Relaxed crystal structures

FeCl2F (Cc), relaxed in r2SCAN+U+rVV10:
{"group": "Cc", "cell": {"a": 10.21, "b": 5.582, "c": 5.975, "beta": 120.91}, "sites": [["Fe", "4a", 0, 0.7831, 0], ["F", "4a", 0.9589, 0.9531, 0.2481], ["Cl", "4a", 0.0841, 0.5831, 0.7419], ["Cl", "4a", 0.2614, 0.901, 0.2686]]}

Fe2OCl4 (C2/m), relaxed in r2SCAN+U+rVV10:
{"group": "C2/m", "cell": {"a": 13.851, "b": 3.438, "c": 8.68, "beta": 136.22}, "sites": [["O", "2a", 0, 0, 0], ["Fe", "4i", 0.1598, 0, 0.0834], ["Cl", "4i", 0.282, 0.5, 0.3566], ["Cl", "4i", 0.0991, 0.5, 0.8249]]}

Fe2OCl4 (C2/m), relaxed in r2SCAN+U+rVV10:
{"group": "C2/m", "cell": {"a": 6.494, "b": 9.585, "c": 6.601, "beta": 108.34}, "sites": [["Fe", "4g", 0, 0.1835, 0], ["O", "2a", 0, 0, 0], ["Cl", "8j", 0.214, 0.2051, 0.7543]]}

AgFe2OCl5 (Cm), relaxed in r2SCAN+U+rVV10:
{"group": "Cm", "cell": {"a": 12.287, "b": 3.492, "c": 9.531, "beta": 113.16}, "sites": [["Ag", "2a", 0.1789, 0.5, 0.0884], ["Fe", "2a", 0.0205, 0, 0.3191], ["Fe", "2a", 0.0216, 0, 0.6902], ["O", "2a", 1.0153, 0, 0.5045], ["Cl", "2a", 0.0089, 0, 0.0594], ["Cl", "2a", 0.172, 0.5, 0.8082], ["Cl", "2a", 0.1675, 0.5, 0.3846], ["Cl", "2a", 0.8912, 0.5, 0.6934], ["Cl", "2a", 0.8627, 0.5, 0.2309]]}

LiFe2OCl5 (Cm), relaxed in r2SCAN+U+rVV10:
{"group": "Cm", "cell": {"a": 12.08, "b": 3.502, "c": 8.842, "beta": 111.41}, "sites": [["Li", "2a", 0.1789, 0.5, 0.0884], ["Fe", "2a", 0.0143, 0, 0.2989], ["Fe", "2a", 0.0112, 0, 0.6964], ["O", "2a", 1.0028, 0, 0.4923], ["Cl", "2a", 0.036, 0, 0.0251], ["Cl", "2a", 0.1633, 0.5, 0.7985], ["Cl", "2a", 0.1636, 0.5, 0.3646], ["Cl", "2a", 0.8737, 0.5, 0.68], ["Cl", "2a", 0.8608, 0.5, 0.1829]]}

KFeCl4 (P1), relaxed in r2SCAN+U+rVV10:
{"group": "P1", "cell": {"a": 8.844, "b": 9.178, "c": 9.228, "alpha": 107.12, "beta": 93.55, "gamma": 107.3}, "sites": [["K", "1a", 0, 0, 0], ["K", "1a", 0.0569, 0.5179, 0.535], ["K", "1a", 0.4218, 0.6428, 0.1326], ["K", "1a", 0.4907, 0.1764, 0.6666], ["Fe", "1a", 0.496, 0.6333, 0.6359], ["Fe", "1a", 0.5285, 0.1143, 0.182], ["Fe", "1a", 0.9341, 0.4793, 0.954], ["Fe", "1a", 0.9536, 0.9545, 0.4635], ["Cl", "1a", 0.0413, 0.1458, 0.3582], ["Cl", "1a", 0.0572, 0.3814, 0.1003], ["Cl", "1a", 0.1027, 0.0404, 0.6937], ["Cl", "1a", 0.1145, 0.6989, 0.9366], ["Cl", "1a", 0.3606, 0.4701, 0.7584], ["Cl", "1a", 0.3628, 0.9821, 0.3063], ["Cl", "1a", 0.3824, 0.1788, 0.0225], ["Cl", "1a", 0.3879, 0.8274, 0.6851], ["Cl", "1a", 0.394, 0.4873, 0.3932], ["Cl", "1a", 0.641, 0.9425, 0.0464], ["Cl", "1a", 0.6919, 0.9006, 0.4519], ["Cl", "1a", 0.7072, 0.5078, 0.0158], ["Cl", "1a", 0.7084, 0.3248, 0.3498], ["Cl", "1a", 0.7547, 0.6846, 0.7016], ["Cl", "1a", 0.8675, 0.2993, 0.7192], ["Cl", "1a", 0.9998, 0.7316, 0.3378]]}

Fe5O3Cl9 (Amm2), relaxed in r2SCAN+U+rVV10:
{"group": "Amm2", "cell": {"a": 3.385, "b": 25.102, "c": 7.949}, "sites": [["Fe", "2a", 0, 0, 0.1165], ["Fe", "4e", 0.5, 0.0732, 0.8872], ["Fe", "4d", 0, 0.1545, 0.144], ["O", "2b", 0.5, 0, 0.9609], ["O", "4d", 0, 0.0771, 0.0432], ["Cl", "2b", 0.5, 0, 0.327], ["Cl", "4d", 0, 0.0695, 0.6737], ["Cl", "4e", 0.5, 0.1665, 0.9101], ["Cl", "4e", 0.5, 0.1341, 0.3368], ["Cl", "4d", 0, 0.2409, 0.1754]]}

Rb2FeCl5 (Cm), relaxed in r2SCAN+U+rVV10:
{"group": "Cm", "cell": {"a": 12.151, "b": 6.829, "c": 12.138, "beta": 110.3}, "sites": [["Rb", "2a", 0, 0, 0], ["Rb", "2a", 0.4201, 0, 0.2408], ["Rb", "2a", 0.5784, 0, 0.7585], ["Rb", "2a", 0.1419, 0, 0.499], ["Fe", "2a", 0.7123, 0, 0.1526], ["Fe", "2a", 0.266, 0, 0.8546], ["Cl", "2a", 0.5212, 0, 0.0113], ["Cl", "4b", 0.754, 0.2587, -0.0025], ["Cl", "2a", 0.9127, 0, 0.2366], ["Cl", "4b", 0.6778, 0.2533, 0.255], ["Cl", "2a", 0.0722, 0, 0.7465], ["Cl", "4b", 0.3264, 0.2408, 0.7585], ["Cl", "2a", 0.5692, 0, 0.5022]]}

FeInCl3 (C2/c), relaxed in r2SCAN+U+rVV10:
{"group": "C2/c", "cell": {"a": 12.138, "b": 6.886, "c": 6.827, "beta": 124.02}, "sites": [["Fe", "4c", 0.25, 0.25, 0], ["In", "4e", 0, 0.2437, 0.25], ["Cl", "4e", 0, 0.7621, 0.25], ["Cl", "8f", 0.2456, 0.4561, 0.7113]]}

K3Fe4Cl12 (P1), relaxed in r2SCAN+U+rVV10:
{"group": "P1", "cell": {"a": 6.759, "b": 6.845, "c": 9.729, "alpha": 90.16, "beta": 89.88, "gamma": 88.76}, "sites": [["K", "1a", 0.005, 0.978, 0.75], ["K", "1a", 0.4852, 0.4722, 0.7546], ["K", "1a", 0.5133, 0.5621, 0.2613], ["Fe", "1a", -0.0021, 0.5155, 0.0137], ["Fe", "1a", 0.5019, 0.0154, 0.0134], ["Fe", "1a", -0.0007, 0.5163, 0.4998], ["Fe", "1a", 0.5013, 0.0169, 0.4965], ["Cl", "1a", 0.0605, 0.4699, 0.2488], ["Cl", "1a", 0.9403, 0.5382, 0.7659], ["Cl", "1a", 0.5527, -0.0062, 0.768], ["Cl", "1a", 0.4203, 1.0327, 0.248], ["Cl", "1a", 0.7086, 0.3196, 0.0253], ["Cl", "1a", 0.2861, 0.7149, 0.9858], ["Cl", "1a", 0.2035, 0.2346, 0.9623], ["Cl", "1a", 0.8072, 0.8066, 0.0553], ["Cl", "1a", 0.2829, 0.7224, 0.5284], ["Cl", "1a", 0.7905, 0.8178, 0.4639], ["Cl", "1a", 0.714, 0.3164, 0.4927], ["Cl", "1a", 0.2226, 0.2291, 0.547]]}

K3Fe4Cl12 (Pm), relaxed in r2SCAN+U+rVV10:
{"group": "Pm", "cell": {"a": 8.701, "b": 3.736, "c": 13.988, "beta": 90}, "sites": [["K", "1a", 0.43, 0, 0.828], ["K", "1b", 0.0435, 0.5, 0.3312], ["K", "1a", 0.9284, 0, 0.6761], ["Fe", "1a", 0.1445, 0, 0.0587], ["Fe", "1b", 0.3255, 0.5, 0.5547], ["Fe", "1b", 0.8008, 0.5, 0.9539], ["Fe", "1a", 0.6485, 0, 0.4419], ["Cl", "1a", 0.2509, 0, 0.2047], ["Cl", "1b", 0.2141, 0.5, 0.7104], ["Cl", "1b", 0.7129, 0.5, 0.7938], ["Cl", "1a", 0.7661, 0, 0.2976], ["Cl", "1a", 0.1595, 0, 0.497], ["Cl", "1b", 0.3023, 0.5, -0.0013], ["Cl", "1b", 0.8088, 0.5, 0.5098], ["Cl", "1a", 0.6505, 0, 0.0107], ["Cl", "1a", 0.0065, 0, 0.9081], ["Cl", "1b", 0.4617, 0.5, 0.3997], ["Cl", "1b", 0.9622, 0.5, 0.1048], ["Cl", "1a", 0.5129, 0, 0.6005]]}

K3Fe4Cl12 (P1), relaxed in r2SCAN+U+rVV10:
{"group": "P1", "cell": {"a": 6.865, "b": 6.887, "c": 11.821, "alpha": 83.1, "beta": 81.93, "gamma": 60.4}, "sites": [["K", "1a", 0, 0, 0], ["K", "1a", 0.004, 0.0034, 0.5107], ["K", "1a", 0.3502, 0.316, 0.2739], ["Fe", "1a", 0.6687, 0.6612, 0.6451], ["Fe", "1a", 0.6712, 0.6563, 0.8788], ["Fe", "1a", 0.6751, 0.6544, 0.1344], ["Fe", "1a", 0.6751, 0.6589, 0.3894], ["Cl", "1a", 0.3432, 0.774, 0.7823], ["Cl", "1a", 0.3462, 0.7852, 0.2811], ["Cl", "1a", 0.4793, 0.976, 0.0015], ["Cl", "1a", 0.4799, 0.9873, 0.5094], ["Cl", "1a", 0.5369, 0.4597, 0.0318], ["Cl", "1a", 0.5407, 0.4668, 0.5408], ["Cl", "1a", 0.7914, 0.8672, 0.7403], ["Cl", "1a", 0.8127, 0.8526, 0.2359], ["Cl", "1a", 0.8726, 0.3274, 0.2676], ["Cl", "1a", 0.876, 0.3336, 0.7677], ["Cl", "1a", 0.9942, 0.5293, 0.9874], ["Cl", "1a", 0.9992, 0.5374, 0.4977]]}
